Relaxed surfaces of Ba2Nb5O9 (P4/mmm)

Miller indices refer to the conventional cell with roughly a = 4.2 Å, c = 12.2 Å. A slab's termination, or an adsorbate's site, needn't be the most stable one. Unless it was free, the lattice is the bulk crystal's, which may come from another functional.

A (001) slab (Ba2Nb5O9), relaxed in r2SCAN with the first 9 atoms held:
16
Lattice="4.1791 0 0 0 4.1791 0 0 0 26.0968" pbc="T T F"
O 2.09 0 6.682
O 0 2.09 6.682
Nb 2.09 2.09 6.779
Nb 2.09 0 8.732
Nb 0 2.09 8.732
O 0 0 8.8
Nb 2.09 2.09 10.76
O 2.09 0 10.88
O 0 2.09 10.88
Ba 0 0 12.762
O 2.09 2.09 12.923
O 2.09 0 14.918
O 0 2.09 14.918
Nb 2.09 2.09 14.901
Ba 0 0 16.761
O 2.09 2.09 16.849

A (001) slab with F added as an adsorbate (Ba8FNb20O36), relaxed in r2SCAN with the first 36 atoms held:
65
Lattice="8.3581 0 0 0 8.3581 0 0 0 26.0968" pbc="T T F"
O 2.09 0 6.682
O 6.269 0 6.682
O 0 2.09 6.682
O 4.179 2.09 6.682
O 2.09 4.179 6.682
O 6.269 4.179 6.682
O 0 6.269 6.682
O 4.179 6.269 6.682
Nb 2.09 2.09 6.779
Nb 6.269 2.09 6.779
Nb 2.09 6.269 6.779
Nb 6.269 6.269 6.779
Nb 2.09 0 8.732
Nb 6.269 0 8.732
Nb 0 2.09 8.732
Nb 4.179 2.09 8.732
Nb 2.09 4.179 8.732
Nb 6.269 4.179 8.732
Nb 0 6.269 8.732
Nb 4.179 6.269 8.732
O 0 0 8.8
O 4.179 0 8.8
O 0 4.179 8.8
O 4.179 4.179 8.8
Nb 2.09 2.09 10.76
Nb 6.269 2.09 10.76
Nb 2.09 6.269 10.76
Nb 6.269 6.269 10.76
O 2.09 0 10.88
O 6.269 0 10.88
O 0 2.09 10.88
O 4.179 2.09 10.88
O 2.09 4.179 10.88
O 6.269 4.179 10.88
O 0 6.269 10.88
O 4.179 6.269 10.88
Ba 0 4.188 12.805
Ba 4.179 4.198 12.794
Ba 0 8.349 12.805
Ba 4.179 8.339 12.794
O 2.037 2.09 12.9
O 6.321 2.09 12.9
O 2.082 6.269 12.928
O 6.276 6.269 12.928
O 4.179 2.09 14.732
O 2.082 -0.001 14.91
O 6.276 -0.001 14.91
Nb 2.103 2.09 14.883
Nb 6.255 2.09 14.883
O 2.082 4.18 14.91
O 6.276 4.18 14.91
O 0 6.269 14.914
Nb 2.056 6.269 14.932
O 4.179 6.269 14.908
Nb 6.302 6.269 14.932
O 0 2.09 15.012
Ba 4.179 0.014 16.75
O 2.34 2.09 16.778
O 6.018 2.09 16.778
Ba 4.179 4.165 16.75
O 2.116 6.269 16.859
O 6.242 6.269 16.859
Ba 0 0.138 16.957
Ba 0 4.041 16.957
F 0 2.09 18.53

A (001) slab with F added as an adsorbate (Ba8FNb20O36), relaxed in r2SCAN with the first 36 atoms held:
65
Lattice="8.3581 0 0 0 8.3581 0 0 0 26.0968" pbc="T T F"
O 2.09 0 6.682
O 6.269 0 6.682
O 0 2.09 6.682
O 4.179 2.09 6.682
O 2.09 4.179 6.682
O 6.269 4.179 6.682
O 0 6.269 6.682
O 4.179 6.269 6.682
Nb 2.09 2.09 6.779
Nb 6.269 2.09 6.779
Nb 2.09 6.269 6.779
Nb 6.269 6.269 6.779
Nb 2.09 0 8.732
Nb 6.269 0 8.732
Nb 0 2.09 8.732
Nb 4.179 2.09 8.732
Nb 2.09 4.179 8.732
Nb 6.269 4.179 8.732
Nb 0 6.269 8.732
Nb 4.179 6.269 8.732
O 0 0 8.8
O 4.179 0 8.8
O 0 4.179 8.8
O 4.179 4.179 8.8
Nb 2.09 2.09 10.76
Nb 6.269 2.09 10.76
Nb 2.09 6.269 10.76
Nb 6.269 6.269 10.76
O 2.09 0 10.88
O 6.269 0 10.88
O 0 2.09 10.88
O 4.179 2.09 10.88
O 2.09 4.179 10.88
O 6.269 4.179 10.88
O 0 6.269 10.88
O 4.179 6.269 10.88
Ba 0 0 12.814
Ba 4.179 0 12.792
Ba 0 4.179 12.792
Ba 4.179 4.179 12.797
O 2.077 2.077 12.91
O 6.281 2.077 12.91
O 2.077 6.281 12.91
O 6.281 6.281 12.91
O 2.108 0 14.928
O 6.25 0 14.928
O 0 2.108 14.928
Nb 2.083 2.083 14.905
O 4.179 2.083 14.868
Nb 6.275 2.083 14.905
O 2.083 4.179 14.868
O 6.275 4.179 14.868
O 0 6.25 14.928
Nb 2.083 6.275 14.905
O 4.179 6.275 14.868
Nb 6.275 6.275 14.905
Ba 4.179 0 16.797
O 2.162 2.162 16.821
O 6.196 2.162 16.821
Ba 0 4.179 16.797
Ba 4.179 4.179 16.769
O 2.162 6.196 16.821
O 6.196 6.196 16.821
Ba 0 0 17.022
F 0 0 19.292
